Relaxed point defects in CdCa4O5 (C2/m)

Each is one defect in a periodic cell, named by the atoms that it adds and removes. Nearby atoms may have rearranged, and its site needn't be the most stable one. Unless it was free, the lattice is the bulk crystal's, which may come from another functional.

Na in place of one Ca atom (Ca31Cd8NaO40, charge +1), loosely relaxed in r2SCAN:
80
Lattice="0 -9.5557 0 -10.6642 0 -0.0093 0 0 -10.6708" pbc="T T T"
Ca -0.033 -7.066 -10.64
Ca -0.033 -2.493 -10.64
Ca -7.422 -7.135 -9.652
O -2.145 -7.098 -9.67
O -7.428 -4.78 -9.668
O -2.146 -2.46 -9.67
Ca -7.422 -2.424 -9.651
O -7.403 -0.002 -9.7
Na -2.457 -0.001 -9.74
Ca -2.172 -4.779 -9.624
O -0.645 -0.004 -8.664
Cd -4.238 -7.176 -8.57
O -9.543 -7.139 -8.584
O -4.28 -4.779 -8.572
O -9.543 -2.419 -8.583
Cd -4.238 -2.381 -8.57
Cd -9.563 -4.778 -8.517
Cd -9.205 0 -8.478
O -4.342 -0.001 -8.547
Ca -1.061 -7.207 -7.583
Ca -1.061 -2.347 -7.583
O -6.417 -7.171 -7.498
Ca -6.38 -4.778 -7.519
O -1.06 -4.778 -7.504
O -6.417 -2.385 -7.498
Ca -6.349 0 -7.491
O -1.158 -9.555 -7.265
Ca -3.196 -4.778 -6.468
Ca -3.301 0 -6.45
O -3.18 -7.167 -6.426
Ca -8.536 -7.141 -6.433
O -8.504 -4.779 -6.39
Ca -8.536 -2.417 -6.432
O -3.18 -2.389 -6.427
O -8.5 -0.001 -6.374
O -10.65 -7.176 -5.365
Ca -5.326 -7.148 -5.375
O -5.329 -4.779 -5.368
Ca -0.003 -4.777 -5.376
O -10.65 -2.379 -5.365
Ca -5.325 -2.41 -5.375
O -5.356 -0.001 -5.363
Ca -10.612 0 -5.283
O -2.139 -0.001 -4.374
O -7.469 -7.169 -4.288
Ca -2.113 -7.163 -4.314
Ca -7.446 -4.778 -4.271
O -2.121 -4.779 -4.302
O -7.469 -2.387 -4.287
Ca -2.113 -2.395 -4.314
Ca -7.428 0 -4.288
O -4.234 -7.164 -3.259
O -4.233 -2.393 -3.26
Ca -4.274 -0.001 -3.253
Ca -9.598 -7.161 -3.195
O -9.604 -4.779 -3.211
Ca -4.253 -4.779 -3.229
Ca -9.597 -2.397 -3.195
O -9.589 -0.001 -3.162
Cd -1.174 -0.001 -2.296
Cd -6.362 -7.147 -2.193
O -6.403 -4.778 -2.155
Cd -1.085 -4.779 -2.189
Cd -6.362 -2.409 -2.193
O -6.376 0 -2.172
O -1.039 -7.26 -2.113
O -1.039 -2.298 -2.113
Ca -8.378 0 -1.17
O -3.212 -0.001 -1.195
Ca -3.187 -7.184 -1.093
Ca -8.519 -4.778 -1.095
O -3.182 -4.779 -1.126
Ca -3.188 -2.375 -1.093
O -8.599 -7.209 -1.047
O -8.599 -2.346 -1.047
O -5.329 -7.172 -0.07
O -5.33 -2.385 -0.07
Ca -5.301 -4.779 -0.043
O -0.007 -4.779 -0.046
Ca -5.271 -0.001 -0.036

Na in place of one Ca atom (Ca31Cd8NaO40, charge -1), loosely relaxed in r2SCAN:
80
Lattice="0 -9.5557 0 -10.6642 0 -0.0093 0 0 -10.6708" pbc="T T T"
Ca -0.035 -7.203 -10.654
Ca -0.035 -2.357 -10.655
Ca -5.286 -0.001 -10.664
Ca -7.459 -7.173 -9.612
O -2.131 -7.112 -9.613
O -7.451 -4.78 -9.626
Ca -2.128 -4.779 -9.613
Ca -7.459 -2.386 -9.612
O -2.132 -2.444 -9.614
O -7.445 -0.001 -9.629
Na -2.136 -0.002 -9.612
O -9.598 -7.162 -8.555
O -9.599 -2.394 -8.554
Cd -4.234 -7.195 -8.548
Cd -9.607 -4.778 -8.539
O -4.278 -4.778 -8.544
Cd -4.234 -2.362 -8.549
Cd -9.637 -0.001 -8.548
O -4.321 -0.001 -8.524
O -6.423 -7.161 -7.469
Ca -1.08 -7.201 -7.513
Ca -6.397 -4.776 -7.498
O -1.079 -4.78 -7.457
O -6.423 -2.394 -7.469
Ca -1.082 -2.36 -7.515
Ca -6.411 0.001 -7.493
O -1.042 -0.002 -7.413
Ca -3.199 -9.553 -6.473
Ca -8.558 -7.174 -6.433
O -3.189 -7.164 -6.387
O -8.523 -4.782 -6.391
Ca -3.213 -4.775 -6.437
Ca -8.557 -2.391 -6.432
O -3.19 -2.387 -6.387
O -8.522 -0.004 -6.386
Ca -0.004 -9.549 -5.326
Ca -5.331 -7.175 -5.349
O -0.001 -7.154 -5.329
O -5.334 -4.785 -5.348
Ca -0.006 -4.772 -5.341
Ca -5.331 -2.396 -5.349
O -0.002 -2.389 -5.33
O -5.333 -0.007 -5.348
Ca -7.449 -9.552 -4.258
O -7.477 -7.162 -4.297
Ca -2.119 -7.179 -4.252
Ca -7.447 -4.773 -4.255
O -2.145 -4.782 -4.291
O -7.477 -2.386 -4.296
Ca -2.121 -2.388 -4.252
O -2.145 -0.005 -4.292
Ca -4.268 -9.554 -3.205
Ca -9.602 -7.174 -3.192
O -4.253 -7.161 -3.216
O -9.581 -4.783 -3.214
Ca -4.266 -4.776 -3.193
Ca -9.602 -2.393 -3.192
O -4.254 -2.393 -3.216
O -9.576 -0.005 -3.212
Cd -6.401 -7.17 -2.152
Cd -6.401 -2.388 -2.152
O -1.067 -7.163 -2.129
O -6.399 -4.779 -2.134
Cd -1.079 -4.779 -2.134
O -1.067 -2.394 -2.13
O -6.395 0 -2.139
Cd -1.091 -0.001 -2.103
O -8.549 -7.164 -1.06
Ca -8.544 -4.779 -1.067
O -3.223 -4.779 -1.073
O -8.549 -2.394 -1.061
Ca -8.523 -0.001 -1.076
O -3.234 -0.001 -1.125
Ca -3.191 -7.198 -1.042
Ca -3.191 -2.361 -1.043
O -5.337 -7.168 -0.013
O -10.656 -4.78 -0.014
Ca -5.325 -4.778 -0.004
O -5.338 -2.389 -0.016
O -10.609 -0.002 -0.04

Na in place of one Ca atom (Ca31Cd8NaO40, atomic moments summing to 0.9 μB), loosely relaxed in r2SCAN:
80
Lattice="0 -9.5557 0 -10.6642 0 -0.0093 0 0 -10.6708" pbc="T T T"
Ca -0.032 -7.195 -10.654
Ca -0.032 -2.362 -10.655
Ca -5.289 -0.002 -10.672
Ca -7.463 -7.172 -9.615
O -2.139 -7.113 -9.612
O -7.455 -4.779 -9.622
Ca -2.125 -4.78 -9.611
Ca -7.464 -2.385 -9.615
O -2.139 -2.446 -9.611
O -7.455 -0.001 -9.623
Na -2.134 -0.002 -9.615
O -9.601 -7.166 -8.558
O -9.602 -2.388 -8.557
Cd -4.233 -7.193 -8.544
Cd -9.605 -4.778 -8.534
O -4.279 -4.778 -8.548
Cd -4.233 -2.365 -8.544
Cd -9.633 0 -8.538
O -4.318 0.001 -8.53
O -6.416 -7.166 -7.478
Ca -1.084 -7.194 -7.509
Ca -6.404 -4.782 -7.489
O -1.074 -4.777 -7.462
O -6.416 -2.397 -7.478
Ca -1.084 -2.357 -7.508
Ca -6.417 -0.004 -7.487
O -1.039 0.001 -7.415
Ca -3.197 -0.005 -6.464
O -8.529 -9.552 -6.4
Ca -8.556 -7.164 -6.427
O -3.198 -7.172 -6.399
O -8.529 -4.774 -6.403
Ca -3.208 -4.784 -6.429
Ca -8.556 -2.386 -6.427
O -3.199 -2.391 -6.4
O -5.335 -9.55 -5.35
Ca -5.334 -7.161 -5.35
O 0 -7.169 -5.33
O -5.332 -4.772 -5.345
Ca -0.006 -4.786 -5.342
Ca -5.334 -2.381 -5.349
O -0.001 -2.401 -5.33
Ca -0.001 -0.008 -5.324
O -2.134 -9.554 -4.279
O -7.472 -7.173 -4.286
Ca -2.118 -7.167 -4.256
Ca -7.451 -4.783 -4.261
O -2.14 -4.776 -4.28
O -7.472 -2.395 -4.287
Ca -2.118 -2.382 -4.256
Ca -7.451 -0.005 -4.262
O -9.581 -9.554 -3.204
Ca -9.599 -7.166 -3.195
O -4.257 -7.165 -3.215
O -9.588 -4.776 -3.21
Ca -4.261 -4.782 -3.19
Ca -9.599 -2.387 -3.195
O -4.257 -2.397 -3.216
Ca -4.265 -0.004 -3.21
Cd -6.401 -7.17 -2.157
Cd -6.401 -2.389 -2.157
O -1.064 -7.169 -2.124
O -6.401 -4.78 -2.132
Cd -1.079 -4.779 -2.141
O -1.065 -2.39 -2.125
O -6.393 -0.003 -2.138
Cd -1.093 -0.001 -2.113
O -8.542 -7.165 -1.064
Ca -8.547 -4.78 -1.067
O -3.212 -4.779 -1.071
O -8.543 -2.393 -1.064
Ca -8.52 -0.002 -1.075
O -3.228 -0.001 -1.129
Ca -3.192 -7.198 -1.046
Ca -3.192 -2.36 -1.046
O -5.335 -7.17 -0.007
O -10.66 -4.778 -0.013
Ca -5.326 -4.78 -0.012
O -5.335 -2.39 -0.007
O -10.617 0 -0.035
